Relaxed structures from a DFT study of CH2OH adsorbed on Si-terminated tetragonal WSi2(112)

They can include metastable forms and reference structures, such as a clean host or a free molecule. Learned potentials proposed many of the starting structures, and made any amorphous part.

A slab (CH3OSi60W24), relaxed in rev-vdW-DF2 with the first 48 atoms held:
89
Lattice="12.8777 0 0 -3.2607 9.6582 0 0 0 25" pbc="T T F"
Si 3.079 3.092 6
Si 9.518 3.092 6
Si -0.154 6.311 6
Si 6.285 6.311 6
Si 3.051 9.531 6
Si 9.49 9.531 6
Si 5.51 2.3 6.67
Si 11.949 2.3 6.67
Si 2.276 5.519 6.67
Si 8.715 5.519 6.67
Si -0.957 8.739 6.67
Si 5.482 8.739 6.67
W 1.479 1.485 7.322
W 7.918 1.485 7.322
W 4.685 4.705 7.322
W 11.124 4.705 7.322
W 1.451 7.924 7.322
W 7.89 7.924 7.322
Si 3.887 0.671 7.973
Si 10.326 0.671 7.973
Si 0.654 3.89 7.973
Si 7.093 3.89 7.973
Si 3.86 7.109 7.973
Si 10.299 7.109 7.973
Si 3.085 3.098 8.643
Si 9.524 3.098 8.643
Si -0.148 6.317 8.643
Si 6.29 6.317 8.643
Si 3.057 9.537 8.643
Si 9.496 9.537 8.643
W 5.493 2.283 9.294
W 11.932 2.283 9.294
W 2.26 5.503 9.294
W 8.699 5.503 9.294
W -0.973 8.722 9.294
W 5.465 8.722 9.294
Si 1.462 1.468 9.946
Si 7.901 1.468 9.946
Si 4.668 4.688 9.946
Si 11.107 4.688 9.946
Si 1.435 7.907 9.946
Si 7.874 7.907 9.946
Si 3.893 0.676 10.616
Si 10.332 0.676 10.616
Si 0.66 3.896 10.616
Si 7.099 3.896 10.616
Si 3.866 7.115 10.616
Si 10.304 7.115 10.616
W 3.074 3.095 11.267
W 9.518 3.09 11.27
W -0.155 6.309 11.27
W 6.281 6.309 11.271
W 3.057 9.525 11.263
W 9.489 9.528 11.273
Si 5.511 2.3 11.874
Si 11.944 2.299 11.877
Si 2.269 5.52 11.875
Si 8.706 5.519 11.876
Si -0.96 8.736 11.882
Si 5.474 8.739 11.878
Si 1.473 1.448 12.768
Si 7.902 1.454 12.768
Si 4.667 4.672 12.757
Si 11.113 4.672 12.755
Si 1.43 7.901 12.781
Si 7.874 7.891 12.762
W 3.917 0.697 13.163
W 10.358 0.702 13.177
W 0.685 3.923 13.184
W 7.122 3.922 13.185
W 3.884 7.139 13.178
W 10.324 7.138 13.174
Si 3.083 3.037 13.885
Si 9.528 3.041 13.886
Si -0.167 6.273 13.884
Si 6.288 6.266 13.888
Si 3.054 9.49 13.88
Si 9.508 9.468 13.888
Si -0.698 2.184 14.372
Si 5.651 2.233 14.361
Si 2.463 5.436 14.371
Si 8.949 5.415 14.365
Si 5.687 8.647 14.378
Si -0.711 8.629 14.493
H -2.146 7.001 16.327
C -0.854 8.482 16.412
O -1.344 7.22 16.846
H 0.154 8.601 16.84
H -1.476 9.325 16.776

A slab (CH3OSi60W24), relaxed in rev-vdW-DF2 with the first 48 atoms held:
89
Lattice="12.8777 0 0 -3.2607 9.6582 0 0 0 25" pbc="T T F"
Si 3.079 3.092 6
Si 9.518 3.092 6
Si -0.154 6.311 6
Si 6.285 6.311 6
Si 3.051 9.531 6
Si 9.49 9.531 6
Si 5.51 2.3 6.67
Si 11.949 2.3 6.67
Si 2.276 5.519 6.67
Si 8.715 5.519 6.67
Si -0.957 8.739 6.67
Si 5.482 8.739 6.67
W 1.479 1.485 7.322
W 7.918 1.485 7.322
W 4.685 4.705 7.322
W 11.124 4.705 7.322
W 1.451 7.924 7.322
W 7.89 7.924 7.322
Si 3.887 0.671 7.973
Si 10.326 0.671 7.973
Si 0.654 3.89 7.973
Si 7.093 3.89 7.973
Si 3.86 7.109 7.973
Si 10.299 7.109 7.973
Si 3.085 3.098 8.643
Si 9.524 3.098 8.643
Si -0.148 6.317 8.643
Si 6.29 6.317 8.643
Si 3.057 9.537 8.643
Si 9.496 9.537 8.643
W 5.493 2.283 9.294
W 11.932 2.283 9.294
W 2.26 5.503 9.294
W 8.699 5.503 9.294
W -0.973 8.722 9.294
W 5.465 8.722 9.294
Si 1.462 1.468 9.946
Si 7.901 1.468 9.946
Si 4.668 4.688 9.946
Si 11.107 4.688 9.946
Si 1.435 7.907 9.946
Si 7.874 7.907 9.946
Si 3.893 0.676 10.616
Si 10.332 0.676 10.616
Si 0.66 3.896 10.616
Si 7.099 3.896 10.616
Si 3.866 7.115 10.616
Si 10.304 7.115 10.616
W 3.073 3.095 11.267
W 9.518 3.089 11.27
W -0.155 6.31 11.275
W 6.281 6.309 11.271
W 3.058 9.525 11.263
W 9.489 9.528 11.273
Si 5.51 2.299 11.875
Si 11.943 2.299 11.875
Si 2.269 5.521 11.876
Si 8.706 5.518 11.877
Si -0.959 8.737 11.879
Si 5.474 8.739 11.878
Si 1.471 1.447 12.767
Si 7.904 1.453 12.764
Si 4.669 4.671 12.756
Si 11.111 4.671 12.758
Si 1.43 7.904 12.783
Si 7.876 7.892 12.759
W 3.917 0.698 13.161
W 10.36 0.702 13.179
W 0.684 3.925 13.184
W 7.122 3.922 13.183
W 3.885 7.14 13.179
W 10.321 7.137 13.171
Si 3.083 3.034 13.885
Si 9.526 3.042 13.887
Si -0.165 6.278 13.885
Si 6.289 6.263 13.888
Si 3.054 9.486 13.881
Si 9.513 9.467 13.892
Si -0.69 2.182 14.366
Si 5.67 2.217 14.362
Si 2.479 5.425 14.37
Si 8.944 5.421 14.369
Si 5.697 8.64 14.376
Si -0.741 8.632 14.488
H 2.795 1.069 16.31
C -0.793 8.795 16.409
O 2.195 0.479 16.809
H -1.598 8.167 16.818
H 0.173 8.429 16.812

A slab (CH3OSi60W24), relaxed in rev-vdW-DF2 with the first 48 atoms held:
89
Lattice="12.8777 0 0 -3.2607 9.6582 0 0 0 25" pbc="T T F"
Si 3.079 3.092 6
Si 9.518 3.092 6
Si -0.154 6.311 6
Si 6.285 6.311 6
Si 3.051 9.531 6
Si 9.49 9.531 6
Si 5.51 2.3 6.67
Si 11.949 2.3 6.67
Si 2.276 5.519 6.67
Si 8.715 5.519 6.67
Si -0.957 8.739 6.67
Si 5.482 8.739 6.67
W 1.479 1.485 7.322
W 7.918 1.485 7.322
W 4.685 4.705 7.322
W 11.124 4.705 7.322
W 1.451 7.924 7.322
W 7.89 7.924 7.322
Si 3.887 0.671 7.973
Si 10.326 0.671 7.973
Si 0.654 3.89 7.973
Si 7.093 3.89 7.973
Si 3.86 7.109 7.973
Si 10.299 7.109 7.973
Si 3.085 3.098 8.643
Si 9.524 3.098 8.643
Si -0.148 6.317 8.643
Si 6.29 6.317 8.643
Si 3.057 9.537 8.643
Si 9.496 9.537 8.643
W 5.493 2.283 9.294
W 11.932 2.283 9.294
W 2.26 5.503 9.294
W 8.699 5.503 9.294
W -0.973 8.722 9.294
W 5.465 8.722 9.294
Si 1.462 1.468 9.946
Si 7.901 1.468 9.946
Si 4.668 4.688 9.946
Si 11.107 4.688 9.946
Si 1.435 7.907 9.946
Si 7.874 7.907 9.946
Si 3.893 0.676 10.616
Si 10.332 0.676 10.616
Si 0.66 3.896 10.616
Si 7.099 3.896 10.616
Si 3.866 7.115 10.616
Si 10.304 7.115 10.616
W 3.074 3.096 11.264
W 9.517 3.091 11.27
W -0.156 6.31 11.272
W 6.283 6.31 11.27
W 3.057 9.526 11.262
W 9.489 9.53 11.271
Si 5.51 2.301 11.874
Si 11.944 2.297 11.877
Si 2.271 5.519 11.876
Si 8.707 5.518 11.875
Si -0.954 8.733 11.876
Si 5.473 8.739 11.878
Si 1.466 1.456 12.771
Si 7.898 1.458 12.771
Si 4.661 4.678 12.769
Si 11.109 4.678 12.765
Si 1.423 7.908 12.8
Si 7.873 7.895 12.76
W 3.915 0.699 13.164
W 10.359 0.701 13.179
W 0.682 3.916 13.181
W 7.122 3.922 13.185
W 3.885 7.138 13.176
W 10.323 7.138 13.172
Si 3.076 3.064 13.88
Si 9.522 3.063 13.881
Si -0.171 6.316 13.883
Si 6.286 6.278 13.884
Si 3.049 9.502 13.879
Si 9.49 9.492 13.887
Si 5.599 2.273 14.368
Si 12.076 2.27 14.382
Si 2.364 5.521 14.378
Si 8.88 5.474 14.371
Si 5.646 8.675 14.383
Si -0.926 8.821 14.489
H 10.251 7.47 16.333
C -1.139 8.757 16.408
H 2.227 0.126 16.793
H -0.309 8.151 16.826
O -2.414 8.288 16.828

A slab (CH3OSi60W24), relaxed in rev-vdW-DF2 with the first 48 atoms held:
89
Lattice="12.8777 0 0 -3.2607 9.6582 0 0 0 25" pbc="T T F"
Si 3.079 3.092 6
Si 9.518 3.092 6
Si -0.154 6.311 6
Si 6.285 6.311 6
Si 3.051 9.531 6
Si 9.49 9.531 6
Si 5.51 2.3 6.67
Si 11.949 2.3 6.67
Si 2.276 5.519 6.67
Si 8.715 5.519 6.67
Si -0.957 8.739 6.67
Si 5.482 8.739 6.67
W 1.479 1.485 7.322
W 7.918 1.485 7.322
W 4.685 4.705 7.322
W 11.124 4.705 7.322
W 1.451 7.924 7.322
W 7.89 7.924 7.322
Si 3.887 0.671 7.973
Si 10.326 0.671 7.973
Si 0.654 3.89 7.973
Si 7.093 3.89 7.973
Si 3.86 7.109 7.973
Si 10.299 7.109 7.973
Si 3.085 3.098 8.643
Si 9.524 3.098 8.643
Si -0.148 6.317 8.643
Si 6.29 6.317 8.643
Si 3.057 9.537 8.643
Si 9.496 9.537 8.643
W 5.493 2.283 9.294
W 11.932 2.283 9.294
W 2.26 5.503 9.294
W 8.699 5.503 9.294
W -0.973 8.722 9.294
W 5.465 8.722 9.294
Si 1.462 1.468 9.946
Si 7.901 1.468 9.946
Si 4.668 4.688 9.946
Si 11.107 4.688 9.946
Si 1.435 7.907 9.946
Si 7.874 7.907 9.946
Si 3.893 0.676 10.616
Si 10.332 0.676 10.616
Si 0.66 3.896 10.616
Si 7.099 3.896 10.616
Si 3.866 7.115 10.616
Si 10.304 7.115 10.616
W 3.08 3.09 11.27
W 9.512 3.095 11.265
W -0.157 6.309 11.271
W 6.284 6.311 11.273
W 3.05 9.528 11.273
W 9.496 9.525 11.26
Si 5.506 2.298 11.876
Si 11.95 2.298 11.876
Si 2.267 5.518 11.877
Si 8.708 5.52 11.875
Si -0.965 8.739 11.877
Si 5.481 8.738 11.879
Si 7.91 1.448 12.776
Si 1.462 1.454 12.769
Si 4.672 4.673 12.759
Si 11.106 4.673 12.757
Si 1.434 7.892 12.762
Si 7.868 7.904 12.79
W 3.92 0.701 13.178
W 10.357 0.698 13.162
W 0.683 3.921 13.184
W 7.123 3.923 13.183
W 3.883 7.138 13.174
W 10.324 7.139 13.177
Si 3.086 3.047 13.884
Si 9.521 3.044 13.881
Si -0.152 6.268 13.887
Si 6.275 6.288 13.881
Si 3.065 9.476 13.888
Si 9.494 9.491 13.879
Si 5.715 2.206 14.373
Si 12.081 2.236 14.368
Si 2.49 5.433 14.37
Si 8.889 5.45 14.373
Si -0.762 8.652 14.378
Si 5.66 8.663 14.49
H 10.602 0.16 16.424
C 5.67 8.792 16.415
H 4.941 9.575 16.71
H 5.342 7.839 16.855
O 6.976 9.058 16.919
